Relaxed structures from a DFT study of interstitial H at the (131) twin boundary in C54 TiSi2

They can include metastable forms and reference structures, such as a clean host or a free molecule. Learned potentials proposed many of the starting structures, and made any amorphous part.

A slab (HSi96Ti48), relaxed in r2SCAN with the first 24 atoms held:
145
Lattice="6.2638 7.4844 0 -3.5063 7.4844 0 0 0 38.73" pbc="T T F"
Si 1.315 4.378 17.936
Si 2.694 11.862 17.936
Ti 0.093 6.913 18.009
Ti 4.978 6.913 18.009
Si -1.007 9.375 18.069
Si 3.877 9.375 18.069
Si -2.359 6.437 18.291
Si 2.526 6.437 18.291
Si 0.026 1.689 18.4
Si 1.405 9.173 18.4
Ti -1.11 4.064 18.481
Ti 0.269 11.548 18.481
Ti 1.395 2.971 20.236
Si 0.334 5.364 20.227
Ti 2.774 10.455 20.236
Si 1.713 12.848 20.227
Si -0.907 8.068 20.274
Si 3.978 8.069 20.274
Si 0.205 0.783 20.758
Ti -2.143 5.876 20.789
Ti 2.742 5.876 20.789
Si 1.584 8.267 20.758
Si -1.062 3.403 20.951
Si 0.317 10.887 20.951
H 0.265 10.582 5.639
Si 1.074 2.009 6.472
Ti -0.051 4.523 6.524
Si -1.251 7.016 6.516
Si 2.534 9.306 6.537
Si 3.616 6.978 6.559
Ti 1.293 11.852 6.554
Si 1.186 6.745 7.009
Ti 0.069 9.25 6.982
Si 2.545 14.134 6.993
Ti 4.955 9.12 7.113
Si 3.769 11.481 7.107
Si 2.321 4.084 7.206
Si 3.66 5.538 8.74
Si -1.234 5.573 8.66
Si -0.022 2.995 8.795
Ti -2.421 7.988 8.751
Ti 2.493 7.954 8.847
Si 1.346 10.423 8.83
Ti 1.202 5.161 9.338
Si -1.105 10.131 9.301
Si 3.779 10.126 9.292
Ti 2.591 12.599 9.291
Si 0.033 7.617 9.354
Si 4.936 7.591 9.374
Si -0.061 1.497 11.051
Ti -1.226 3.979 11.066
Si 2.492 6.449 11.121
Si -2.405 6.458 11.077
Si 1.318 8.979 11.063
Ti 0.151 11.451 11.082
Si 0.04 6.126 11.602
Si 4.933 6.107 11.613
Ti -1.126 8.597 11.643
Ti 3.768 8.592 11.646
Si 1.214 3.591 11.654
Si 2.596 11.073 11.653
Si 2.49 4.983 13.318
Si 3.869 12.476 13.304
Ti 1.314 7.461 13.366
Ti 6.199 7.462 13.359
Si 0.147 9.934 13.398
Si 5.037 9.938 13.391
Si 1.216 2.111 13.9
Ti 0.049 4.595 13.927
Si 2.595 9.593 13.898
Ti 1.431 12.073 13.931
Si -1.13 7.07 13.962
Si 3.759 7.067 13.966
Ti 2.49 3.46 15.629
Si 0.142 8.468 15.633
Si 5.027 8.468 15.629
Ti 3.87 10.947 15.623
Si 1.338 5.946 15.66
Si 2.717 13.434 15.656
Si 0.043 3.076 16.224
Si -1.096 5.591 16.16
Si 3.79 5.59 16.16
Si 1.423 10.56 16.224
Ti -2.293 8.088 16.255
Ti 2.591 8.087 16.255
Ti 0.246 6.984 22.455
Ti 5.131 6.984 22.455
Si -0.931 9.443 22.499
Si 3.954 9.443 22.499
Si 1.446 4.512 22.565
Si 2.825 11.997 22.565
Ti 0.142 2.383 23.061
Si -1.002 4.841 23.062
Si 3.883 4.841 23.062
Si -2.202 7.376 23.123
Si 2.683 7.376 23.123
Ti 1.52 9.868 23.061
Ti 2.593 3.526 24.824
Si 1.421 5.994 24.792
Si 0.265 8.53 24.842
Si 5.15 8.53 24.842
Ti 3.972 11.01 24.824
Si 2.8 13.478 24.792
Si -2.18 8.864 25.34
Si 2.705 8.864 25.34
Si 0.153 3.91 25.412
Ti -1.021 6.394 25.377
Ti 3.864 6.394 25.377
Si 1.531 11.395 25.412
Si -1.116 2.518 27.073
Si -2.293 5.047 27.125
Si 2.593 5.047 27.125
Ti -3.457 7.523 27.082
Ti 1.428 7.523 27.082
Si 0.263 10.002 27.073
Si 0.148 5.389 27.642
Si 1.527 12.873 27.642
Ti 1.328 2.906 27.66
Si -1.017 7.915 27.689
Si 3.868 7.915 27.689
Ti 2.707 10.39 27.66
Si 0.065 1.583 29.442
Ti -1.116 4.066 29.436
Si -2.295 6.534 29.371
Si 2.59 6.534 29.371
Si 1.444 9.068 29.442
Ti 0.263 11.55 29.436
Ti 0.144 6.908 29.941
Ti 5.029 6.908 29.94
Si -0.979 9.385 29.921
Si 3.905 9.385 29.92
Si 1.331 4.484 30.04
Si 2.71 11.968 30.04
Si 0.065 2.946 31.633
Ti -2.28 8.081 31.645
Ti 2.605 8.081 31.645
Si 1.444 10.431 31.633
Si -1.159 5.635 31.718
Si 3.726 5.635 31.718
Ti 2.522 3.412 32.198
Si 1.284 5.927 32.206
Si 0.14 8.35 32.239
Si 5.025 8.349 32.239
Ti 3.9 10.896 32.198
Si 2.663 13.411 32.206

A slab (HSi96Ti48), relaxed in r2SCAN with the first 24 atoms held:
145
Lattice="6.2638 7.4844 0 -3.5063 7.4844 0 0 0 38.73" pbc="T T F"
Si 1.315 4.378 17.936
Si 2.694 11.862 17.936
Ti 0.093 6.913 18.009
Ti 4.978 6.913 18.009
Si -1.007 9.375 18.069
Si 3.877 9.375 18.069
Si -2.359 6.437 18.291
Si 2.526 6.437 18.291
Si 0.026 1.689 18.4
Si 1.405 9.173 18.4
Ti -1.11 4.064 18.481
Ti 0.269 11.548 18.481
Ti 1.395 2.971 20.236
Si 0.334 5.364 20.227
Ti 2.774 10.455 20.236
Si 1.713 12.848 20.227
Si -0.907 8.068 20.274
Si 3.978 8.069 20.274
Si 0.205 0.783 20.758
Ti -2.143 5.876 20.789
Ti 2.742 5.876 20.789
Si 1.584 8.267 20.758
Si -1.062 3.403 20.951
Si 0.317 10.887 20.951
H -1.263 9.084 5.536
Si 1.077 2.122 6.524
Si 3.621 7.001 6.5
Si 2.44 9.401 6.494
Ti 1.34 11.957 6.525
Ti -0.053 4.486 6.582
Si -1.213 6.799 6.68
Si 1.228 6.689 7.007
Si 2.515 14.16 7.016
Si 2.397 4.088 7.117
Ti 0.008 9.116 7.08
Ti 4.934 9.139 7.095
Si 3.751 11.477 7.114
Si 3.671 5.561 8.71
Ti -2.402 7.999 8.702
Si -0.052 2.981 8.847
Si -1.223 5.514 8.766
Ti 2.483 7.97 8.798
Si 1.336 10.439 8.799
Ti 1.226 5.134 9.325
Si -1.112 10.145 9.296
Si 3.766 10.122 9.307
Ti 2.583 12.598 9.307
Si 0.038 7.598 9.373
Si 4.938 7.603 9.369
Si 1.317 8.981 11.049
Si -0.056 1.489 11.055
Ti -1.228 3.968 11.076
Si -2.408 6.46 11.086
Si 2.482 6.456 11.107
Ti 0.152 11.458 11.074
Si 0.038 6.115 11.618
Si 4.928 6.115 11.606
Ti 3.767 8.59 11.647
Si 1.218 3.582 11.659
Ti -1.119 8.588 11.653
Si 2.591 11.071 11.656
Si 2.49 4.989 13.31
Si 3.869 12.473 13.308
Ti 1.313 7.462 13.363
Ti 6.198 7.463 13.359
Si 0.152 9.936 13.395
Si 5.035 9.933 13.396
Si 1.219 2.108 13.9
Ti 0.051 4.59 13.932
Si 2.596 9.594 13.897
Ti 1.43 12.077 13.929
Si -1.128 7.067 13.967
Si 3.757 7.07 13.968
Ti 2.49 3.462 15.626
Si 0.143 8.467 15.633
Si 5.028 8.467 15.633
Ti 3.869 10.947 15.624
Si 1.339 5.948 15.659
Si 2.718 13.434 15.657
Si 0.044 3.075 16.224
Si -1.095 5.591 16.16
Si 3.79 5.591 16.16
Si 1.423 10.56 16.223
Ti -2.293 8.087 16.256
Ti 2.592 8.087 16.256
Ti 0.246 6.984 22.454
Ti 5.131 6.984 22.454
Si -0.931 9.443 22.499
Si 3.954 9.443 22.499
Si 1.446 4.512 22.565
Si 2.825 11.997 22.565
Ti 0.141 2.383 23.061
Si -1.003 4.841 23.062
Si 3.882 4.841 23.062
Si -2.202 7.376 23.122
Si 2.683 7.376 23.123
Ti 1.52 9.868 23.061
Ti 2.593 3.525 24.824
Si 1.421 5.994 24.792
Si 0.265 8.53 24.841
Si 5.15 8.53 24.841
Ti 3.972 11.01 24.824
Si 2.799 13.478 24.792
Si -2.181 8.864 25.34
Si 2.704 8.864 25.34
Si 0.152 3.91 25.411
Ti -1.022 6.393 25.377
Ti 3.863 6.393 25.376
Si 1.531 11.394 25.411
Si -1.117 2.517 27.072
Si -2.293 5.046 27.125
Si 2.592 5.046 27.125
Ti -3.457 7.522 27.082
Ti 1.428 7.522 27.082
Si 0.262 10.001 27.072
Si 0.148 5.388 27.642
Si 1.526 12.872 27.642
Ti 1.328 2.905 27.659
Si -1.018 7.914 27.688
Si 3.867 7.914 27.688
Ti 2.707 10.389 27.659
Si 0.064 1.582 29.441
Ti -1.117 4.065 29.435
Si -2.296 6.533 29.37
Si 2.589 6.532 29.37
Si 1.443 9.067 29.441
Ti 0.262 11.549 29.435
Ti 0.143 6.907 29.94
Ti 5.028 6.907 29.94
Si -0.98 9.384 29.92
Si 3.905 9.384 29.92
Si 1.331 4.483 30.039
Si 2.709 11.967 30.039
Si 0.064 2.945 31.633
Ti -2.28 8.08 31.645
Ti 2.604 8.08 31.645
Si 1.443 10.43 31.633
Si -1.159 5.633 31.718
Si 3.726 5.633 31.718
Ti 2.521 3.411 32.197
Si 1.283 5.926 32.206
Si 0.139 8.348 32.238
Si 5.024 8.348 32.238
Ti 3.9 10.895 32.197
Si 2.662 13.41 32.206

A slab (HSi96Ti48), relaxed in r2SCAN with the first 24 atoms held:
145
Lattice="6.2638 7.4844 0 -3.5063 7.4844 0 0 0 38.73" pbc="T T F"
Si 1.315 4.378 17.936
Si 2.694 11.862 17.936
Ti 0.093 6.913 18.009
Ti 4.978 6.913 18.009
Si -1.007 9.375 18.069
Si 3.877 9.375 18.069
Si -2.359 6.437 18.291
Si 2.526 6.437 18.291
Si 0.026 1.689 18.4
Si 1.405 9.173 18.4
Ti -1.11 4.064 18.481
Ti 0.269 11.548 18.481
Ti 1.395 2.971 20.236
Si 0.334 5.364 20.227
Ti 2.774 10.455 20.236
Si 1.713 12.848 20.227
Si -0.907 8.068 20.274
Si 3.978 8.069 20.274
Si 0.205 0.783 20.758
Ti -2.143 5.876 20.789
Ti 2.742 5.876 20.789
Si 1.584 8.267 20.758
Si -1.062 3.403 20.951
Si 0.317 10.887 20.951
H 3.928 5.855 5.355
Si 1.105 1.905 6.48
Ti -0.023 4.467 6.542
Si 3.723 6.986 6.463
Si 2.476 9.488 6.5
Ti 1.351 11.987 6.532
Si -1.242 6.991 6.562
Si 1.218 6.641 6.996
Si 2.605 14.186 7.038
Si 2.383 3.99 7.129
Ti 0.073 9.131 7.099
Ti 4.95 9.143 7.093
Si 3.785 11.514 7.081
Si 3.662 5.561 8.639
Si -1.213 5.538 8.715
Si -0.026 2.965 8.817
Ti -2.398 7.979 8.807
Ti 2.479 7.983 8.762
Si 1.355 10.461 8.814
Ti 1.221 5.125 9.32
Si -1.103 10.136 9.301
Si 3.784 10.144 9.287
Ti 2.603 12.615 9.314
Si 0.052 7.594 9.373
Si 4.925 7.594 9.367
Si -0.058 1.498 11.052
Ti -1.222 3.974 11.076
Si -2.399 6.454 11.1
Si 2.486 6.457 11.091
Si 1.319 8.984 11.054
Ti 0.159 11.46 11.071
Si 0.046 6.114 11.616
Si 4.933 6.119 11.603
Ti -1.117 8.591 11.647
Ti 3.766 8.591 11.641
Si 1.22 3.59 11.658
Si 2.599 11.076 11.655
Si 2.493 4.99 13.307
Si 3.872 12.472 13.312
Ti 1.319 7.463 13.361
Ti 6.202 7.461 13.361
Si 0.151 9.937 13.394
Si 5.037 9.935 13.394
Si 1.218 2.108 13.9
Ti 0.054 4.59 13.934
Si 2.595 9.597 13.899
Ti 1.432 12.076 13.93
Si -1.124 7.068 13.966
Si 3.761 7.068 13.963
Ti 2.491 3.462 15.626
Si 0.144 8.468 15.631
Si 5.029 8.466 15.631
Ti 3.871 10.945 15.626
Si 1.341 5.95 15.656
Si 2.719 13.433 15.658
Si 0.045 3.075 16.224
Si -1.093 5.59 16.159
Si 3.792 5.59 16.16
Si 1.424 10.56 16.223
Ti -2.292 8.087 16.256
Ti 2.593 8.088 16.255
Ti 0.246 6.984 22.455
Ti 5.131 6.984 22.455
Si -0.931 9.443 22.499
Si 3.954 9.443 22.5
Si 1.445 4.513 22.565
Si 2.824 11.997 22.565
Ti 0.141 2.383 23.061
Si -1.003 4.841 23.062
Si 3.882 4.841 23.062
Si -2.203 7.376 23.123
Si 2.682 7.376 23.123
Ti 1.52 9.868 23.061
Ti 2.591 3.526 24.824
Si 1.419 5.994 24.792
Si 0.263 8.531 24.841
Si 5.148 8.53 24.841
Ti 3.97 11.01 24.824
Si 2.798 13.479 24.792
Si -2.182 8.864 25.34
Si 2.703 8.864 25.34
Si 0.151 3.91 25.412
Ti -1.024 6.394 25.377
Ti 3.861 6.394 25.377
Si 1.529 11.394 25.412
Si -1.119 2.518 27.073
Si -2.295 5.047 27.125
Si 2.59 5.047 27.125
Ti -3.459 7.523 27.082
Ti 1.425 7.523 27.082
Si 0.26 10.002 27.073
Si 0.146 5.389 27.642
Si 1.524 12.873 27.642
Ti 1.325 2.906 27.659
Si -1.02 7.915 27.689
Si 3.865 7.915 27.689
Ti 2.704 10.39 27.659
Si 0.062 1.583 29.442
Ti -1.12 4.066 29.436
Si -2.299 6.534 29.37
Si 2.586 6.534 29.37
Si 1.44 9.068 29.442
Ti 0.259 11.55 29.436
Ti 0.14 6.908 29.94
Ti 5.025 6.908 29.94
Si -0.983 9.385 29.92
Si 3.902 9.385 29.92
Si 1.328 4.484 30.04
Si 2.707 11.968 30.04
Si 0.061 2.947 31.633
Ti -2.284 8.081 31.645
Ti 2.601 8.081 31.645
Si 1.44 10.431 31.633
Si -1.162 5.635 31.718
Si 3.723 5.635 31.718
Ti 2.518 3.412 32.198
Si 1.28 5.927 32.206
Si 0.136 8.349 32.238
Si 5.021 8.349 32.238
Ti 3.897 10.896 32.198
Si 2.659 13.411 32.206

A slab (HSi96Ti48), relaxed in r2SCAN with the first 24 atoms held:
145
Lattice="6.2638 7.4844 0 -3.5063 7.4844 0 0 0 38.73" pbc="T T F"
Si 1.315 4.378 17.936
Si 2.694 11.862 17.936
Ti 0.093 6.913 18.009
Ti 4.978 6.913 18.009
Si -1.007 9.375 18.069
Si 3.877 9.375 18.069
Si -2.359 6.437 18.291
Si 2.526 6.437 18.291
Si 0.026 1.689 18.4
Si 1.405 9.173 18.4
Ti -1.11 4.064 18.481
Ti 0.269 11.548 18.481
Ti 1.395 2.971 20.236
Si 0.334 5.364 20.227
Ti 2.774 10.455 20.236
Si 1.713 12.848 20.227
Si -0.907 8.068 20.274
Si 3.978 8.069 20.274
Si 0.205 0.783 20.758
Ti -2.143 5.876 20.789
Ti 2.742 5.876 20.789
Si 1.584 8.267 20.758
Si -1.062 3.403 20.951
Si 0.317 10.887 20.951
H 3.979 8.091 5.572
Si 1.054 1.919 6.501
Ti -0.03 4.473 6.53
Si -1.261 6.987 6.522
Si 3.676 6.859 6.572
Si 2.407 9.64 6.642
Ti 1.327 11.984 6.572
Si 1.172 6.669 7.007
Si 2.593 14.158 7.049
Si 2.382 4.001 7.113
Ti 0.02 9.13 7.101
Ti 4.883 9.115 7.071
Si 3.79 11.584 7.07
Si -1.215 5.549 8.72
Ti 2.485 7.98 8.723
Si -0.039 2.96 8.809
Si 3.667 5.5 8.782
Ti -2.407 7.975 8.8
Si 1.335 10.452 8.845
Ti 1.212 5.125 9.303
Si -1.12 10.133 9.299
Si 3.775 10.14 9.289
Ti 2.602 12.614 9.326
Si 0.048 7.601 9.371
Si 4.921 7.594 9.371
Si -0.063 1.496 11.049
Ti -1.227 3.969 11.072
Si -2.404 6.453 11.106
Si 2.474 6.461 11.094
Si 1.322 8.978 11.053
Ti 0.152 11.455 11.079
Si 0.041 6.113 11.609
Si 4.925 6.121 11.609
Ti -1.118 8.589 11.645
Si 1.214 3.588 11.658
Ti 3.766 8.59 11.652
Si 2.597 11.07 11.662
Si 2.491 4.99 13.309
Si 3.87 12.472 13.312
Ti 1.314 7.461 13.361
Ti 6.199 7.462 13.363
Si 0.15 9.933 13.395
Si 5.035 9.936 13.396
Si 1.217 2.109 13.898
Ti 0.052 4.591 13.93
Si 2.597 9.593 13.899
Ti 1.43 12.075 13.93
Si -1.127 7.068 13.967
Si 3.758 7.068 13.968
Ti 2.491 3.461 15.625
Si 0.143 8.468 15.632
Si 5.028 8.467 15.634
Ti 3.869 10.945 15.627
Si 1.339 5.949 15.658
Si 2.718 13.432 15.658
Si 0.045 3.076 16.224
Si -1.095 5.59 16.16
Si 3.79 5.59 16.161
Si 1.423 10.56 16.224
Ti -2.293 8.087 16.255
Ti 2.592 8.087 16.255
Ti 0.247 6.984 22.455
Ti 5.132 6.984 22.455
Si -0.931 9.443 22.499
Si 3.955 9.443 22.5
Si 1.446 4.513 22.565
Si 2.825 11.997 22.565
Ti 0.142 2.384 23.061
Si -1.002 4.841 23.061
Si 3.883 4.841 23.062
Si -2.202 7.376 23.123
Si 2.683 7.376 23.123
Ti 1.521 9.868 23.061
Ti 2.594 3.526 24.824
Si 1.422 5.994 24.792
Si 0.266 8.531 24.842
Si 5.151 8.531 24.842
Ti 3.973 11.01 24.824
Si 2.8 13.479 24.792
Si -2.179 8.864 25.34
Si 2.705 8.864 25.339
Si 0.153 3.91 25.412
Ti -1.021 6.394 25.377
Ti 3.864 6.394 25.377
Si 1.532 11.395 25.411
Si -1.115 2.518 27.073
Si -2.292 5.047 27.125
Si 2.593 5.047 27.125
Ti -3.456 7.523 27.082
Ti 1.429 7.523 27.082
Si 0.264 10.002 27.073
Si 0.149 5.389 27.642
Si 1.528 12.873 27.642
Ti 1.329 2.906 27.659
Si -1.016 7.915 27.689
Si 3.869 7.915 27.688
Ti 2.708 10.39 27.659
Si 0.066 1.584 29.442
Ti -1.115 4.066 29.436
Si -2.294 6.534 29.37
Si 2.591 6.534 29.37
Si 1.445 9.068 29.442
Ti 0.264 11.55 29.436
Ti 0.145 6.908 29.94
Ti 5.03 6.908 29.94
Si -0.978 9.385 29.92
Si 3.907 9.385 29.92
Si 1.333 4.484 30.04
Si 2.711 11.968 30.039
Si 0.066 2.947 31.633
Ti -2.278 8.081 31.645
Ti 2.607 8.081 31.645
Si 1.445 10.431 31.633
Si -1.157 5.635 31.718
Si 3.728 5.635 31.718
Ti 2.523 3.412 32.198
Si 1.285 5.927 32.206
Si 0.141 8.35 32.238
Si 5.026 8.349 32.238
Ti 3.902 10.896 32.198
Si 2.664 13.412 32.206

A slab (HSi96Ti48), relaxed in r2SCAN with the first 24 atoms held:
145
Lattice="6.2638 7.4844 0 -3.5063 7.4844 0 0 0 38.73" pbc="T T F"
Si 1.315 4.378 17.936
Si 2.694 11.862 17.936
Ti 0.093 6.913 18.009
Ti 4.978 6.913 18.009
Si -1.007 9.375 18.069
Si 3.877 9.375 18.069
Si -2.359 6.437 18.291
Si 2.526 6.437 18.291
Si 0.026 1.689 18.4
Si 1.405 9.173 18.4
Ti -1.11 4.064 18.481
Ti 0.269 11.548 18.481
Ti 1.395 2.971 20.236
Si 0.334 5.364 20.227
Ti 2.774 10.455 20.236
Si 1.713 12.848 20.227
Si -0.907 8.068 20.274
Si 3.978 8.069 20.274
Si 0.205 0.783 20.758
Ti -2.143 5.876 20.789
Ti 2.742 5.876 20.789
Si 1.584 8.267 20.758
Si -1.062 3.403 20.951
Si 0.317 10.887 20.951
H 1.375 8.964 5.62
Si 1.114 1.956 6.504
Ti -0.02 4.469 6.528
Si -1.245 6.985 6.52
Si 3.625 6.985 6.557
Si 2.5 9.491 6.646
Ti 1.344 12.024 6.567
Si 3.793 11.563 7.018
Si 2.562 14.199 7.03
Si 2.404 4.011 7.12
Si 1.168 6.644 7.095
Ti 0.074 9.132 7.096
Ti 4.949 9.146 7.078
Si -1.21 5.544 8.696
Si 3.654 5.563 8.711
Si -0.031 2.965 8.806
Ti -2.403 7.978 8.786
Ti 2.471 7.976 8.793
Si 1.323 10.462 8.848
Ti 1.218 5.115 9.334
Si -1.111 10.136 9.299
Si 3.778 10.139 9.265
Ti 2.596 12.616 9.287
Si 0.038 7.595 9.374
Si 4.926 7.603 9.37
Si -0.061 1.498 11.047
Ti -1.232 3.974 11.058
Si -2.408 6.454 11.092
Si 2.479 6.456 11.109
Si 1.316 8.978 11.057
Ti 0.146 11.457 11.083
Si 0.04 6.114 11.614
Si 4.925 6.116 11.607
Ti -1.122 8.59 11.649
Ti 3.764 8.595 11.643
Si 1.21 3.586 11.659
Si 2.593 11.074 11.653
Si 2.487 4.986 13.314
Si 3.87 12.474 13.304
Ti 1.311 7.462 13.366
Ti 6.198 7.462 13.358
Si 0.148 9.934 13.399
Si 5.034 9.938 13.39
Si 1.215 2.109 13.901
Ti 0.05 4.592 13.934
Si 2.595 9.595 13.896
Ti 1.429 12.077 13.928
Si -1.13 7.067 13.968
Si 3.757 7.069 13.963
Ti 2.49 3.461 15.628
Si 0.142 8.467 15.633
Si 5.027 8.468 15.629
Ti 3.869 10.947 15.623
Si 1.338 5.948 15.661
Si 2.716 13.433 15.656
Si 0.043 3.075 16.225
Si -1.096 5.591 16.161
Si 3.79 5.591 16.159
Si 1.423 10.56 16.223
Ti -2.294 8.087 16.256
Ti 2.591 8.088 16.255
Ti 0.247 6.984 22.455
Ti 5.132 6.984 22.455
Si -0.93 9.443 22.499
Si 3.955 9.443 22.499
Si 1.447 4.512 22.565
Si 2.825 11.997 22.565
Ti 0.142 2.383 23.061
Si -1.002 4.841 23.061
Si 3.883 4.841 23.062
Si -2.201 7.376 23.122
Si 2.683 7.376 23.123
Ti 1.521 9.868 23.061
Ti 2.595 3.526 24.824
Si 1.422 5.994 24.793
Si 0.266 8.53 24.842
Si 5.151 8.53 24.842
Ti 3.973 11.01 24.824
Si 2.801 13.478 24.792
Si -2.179 8.864 25.34
Si 2.706 8.864 25.34
Si 0.154 3.91 25.411
Ti -1.02 6.394 25.377
Ti 3.865 6.394 25.377
Si 1.533 11.395 25.412
Si -1.115 2.518 27.073
Si -2.291 5.047 27.125
Si 2.594 5.047 27.125
Ti -3.455 7.523 27.082
Ti 1.43 7.523 27.082
Si 0.264 10.002 27.073
Si 0.15 5.389 27.642
Si 1.529 12.873 27.642
Ti 1.33 2.906 27.659
Si -1.016 7.915 27.689
Si 3.869 7.915 27.689
Ti 2.709 10.39 27.659
Si 0.067 1.583 29.442
Ti -1.114 4.066 29.436
Si -2.293 6.534 29.37
Si 2.591 6.534 29.37
Si 1.446 9.068 29.442
Ti 0.264 11.55 29.436
Ti 0.146 6.908 29.94
Ti 5.031 6.908 29.94
Si -0.978 9.385 29.92
Si 3.907 9.385 29.92
Si 1.333 4.484 30.039
Si 2.712 11.968 30.039
Si 0.067 2.947 31.633
Ti -2.278 8.081 31.645
Ti 2.607 8.081 31.645
Si 1.445 10.431 31.633
Si -1.157 5.635 31.718
Si 3.728 5.635 31.718
Ti 2.524 3.412 32.198
Si 1.286 5.927 32.206
Si 0.142 8.349 32.238
Si 5.027 8.349 32.238
Ti 3.902 10.896 32.198
Si 2.664 13.412 32.206

A slab (HSi96Ti48), relaxed in r2SCAN with the first 24 atoms held:
145
Lattice="6.2638 7.4844 0 -3.5063 7.4844 0 0 0 38.73" pbc="T T F"
Si 1.315 4.378 17.936
Si 2.694 11.862 17.936
Ti 0.093 6.913 18.009
Ti 4.978 6.913 18.009
Si -1.007 9.375 18.069
Si 3.877 9.375 18.069
Si -2.359 6.437 18.291
Si 2.526 6.437 18.291
Si 0.026 1.689 18.4
Si 1.405 9.173 18.4
Ti -1.11 4.064 18.481
Ti 0.269 11.548 18.481
Ti 1.395 2.971 20.236
Si 0.334 5.364 20.227
Ti 2.774 10.455 20.236
Si 1.713 12.848 20.227
Si -0.907 8.068 20.274
Si 3.978 8.069 20.274
Si 0.205 0.783 20.758
Ti -2.143 5.876 20.789
Ti 2.742 5.876 20.789
Si 1.584 8.267 20.758
Si -1.062 3.403 20.951
Si 0.317 10.887 20.951
Si 1.093 1.936 6.495
Ti -0.034 4.476 6.538
Si -1.267 6.989 6.533
Si 3.618 6.99 6.533
Si 2.471 9.42 6.495
Ti 1.345 11.96 6.538
Si 1.173 6.692 7.026
Si 2.551 14.176 7.026
Si 2.394 4.012 7.104
Ti 0.053 9.142 7.096
Ti 4.938 9.142 7.096
Si 3.773 11.496 7.105
Si -1.223 5.549 8.694
Si 3.662 5.549 8.694
Si -0.027 2.968 8.813
Ti -2.409 7.976 8.79
Ti 2.476 7.976 8.791
Si 1.352 10.453 8.813
Ti 1.215 5.13 9.306
Si -1.108 10.135 9.293
Si 3.777 10.135 9.293
Ti 2.594 12.615 9.306
Si 0.037 7.598 9.369
Si 4.922 7.598 9.369
Si -0.063 1.495 11.052
Ti -1.227 3.973 11.074
Si -2.404 6.454 11.095
Si 2.481 6.454 11.095
Si 1.316 8.98 11.052
Ti 0.151 11.458 11.074
Si 0.042 6.115 11.611
Si 4.927 6.115 11.611
Ti -1.122 8.592 11.649
Ti 3.763 8.592 11.649
Si 1.215 3.589 11.653
Si 2.594 11.073 11.653
Si 2.49 4.988 13.308
Si 3.868 12.472 13.308
Ti 1.314 7.462 13.361
Ti 6.199 7.462 13.361
Si 0.15 9.936 13.394
Si 5.035 9.936 13.394
Si 1.216 2.11 13.899
Ti 0.05 4.591 13.93
Si 2.595 9.595 13.899
Ti 1.429 12.076 13.93
Si -1.128 7.067 13.966
Si 3.757 7.067 13.966
Ti 2.49 3.461 15.626
Si 0.142 8.468 15.631
Si 5.028 8.467 15.631
Ti 3.869 10.946 15.626
Si 1.339 5.949 15.657
Si 2.718 13.433 15.657
Si 0.044 3.076 16.224
Si -1.095 5.591 16.16
Si 3.79 5.591 16.16
Si 1.423 10.56 16.224
Ti -2.293 8.088 16.256
Ti 2.592 8.088 16.256
Ti 0.245 6.984 22.454
Ti 5.131 6.985 22.455
Si -0.931 9.443 22.498
Si 3.955 9.444 22.501
Si 1.445 4.512 22.563
Si 2.825 11.997 22.566
Ti 0.142 2.384 23.063
Si -1.004 4.842 23.063
Si 3.882 4.841 23.059
Si -2.202 7.376 23.125
Si 2.682 7.376 23.121
Ti 1.52 9.868 23.06
Ti 2.593 3.526 24.82
Si 1.419 5.994 24.79
Si 0.264 8.529 24.839
Si 5.15 8.531 24.844
Ti 3.972 11.011 24.826
Si 2.8 13.481 24.795
Si -2.18 8.866 25.343
Si 2.704 8.863 25.335
Si 0.154 3.912 25.415
Ti -1.022 6.394 25.379
Ti 3.861 6.394 25.372
Si 1.529 11.393 25.406
Si -1.116 2.519 27.072
Si -2.294 5.048 27.128
Si 2.591 5.046 27.122
Ti -3.455 7.527 27.088
Ti 1.428 7.521 27.082
Si 0.258 9.999 27.067
Si 0.144 5.388 27.645
Ti 2.702 10.389 27.65
Si 1.525 12.876 27.629
Ti 1.324 2.906 27.674
Si -1.015 7.917 27.693
Si 3.868 7.914 27.683
Si -2.292 6.537 29.369
Si 2.59 6.53 29.364
Si 1.441 9.068 29.436
Ti 0.267 11.534 29.405
Si 0.066 1.588 29.468
Ti -1.114 4.067 29.452
Ti 0.15 6.909 29.944
Ti 5.024 6.908 29.939
Si -0.984 9.382 29.927
Si 3.877 9.396 29.885
Si 1.345 4.478 30.037
Si 2.703 11.982 30.025
Si 3.722 5.583 31.646
Ti 2.627 8.07 31.644
Si 1.453 10.431 31.617
Si 0.084 3.012 31.717
Si -1.147 5.656 31.712
Ti -2.268 8.085 31.661
Si 5.053 8.428 32.085
Ti 2.536 3.404 32.208
Si 1.307 5.922 32.219
Si 0.162 8.371 32.227
Ti 3.899 10.96 32.171
Si 2.672 13.407 32.182
H 3.931 7.902 33.115
